Relaxed crystal structures

CdSb2 (I4122), relaxed in r2SCANh:
{"group": "I4_122", "cell": {"a": 8.706, "c": 5.058}, "sites": [["Cd", "4b", 0, 0, 0.5], ["Sb", "8f", 0.0453, 0.25, 0.125]]}

CdSb2 (P41212), relaxed in r2SCAN+rVV10:
{"group": "P4_12_12", "cell": {"a": 6.173, "c": 22.24}, "sites": [["Cd", "8b", 0.1441, 0.6397, 0.0509], ["Sb", "8b", 0.8284, 0.3096, 0.054], ["Sb", "8b", 0.0087, 0.9794, 0.1271]]}
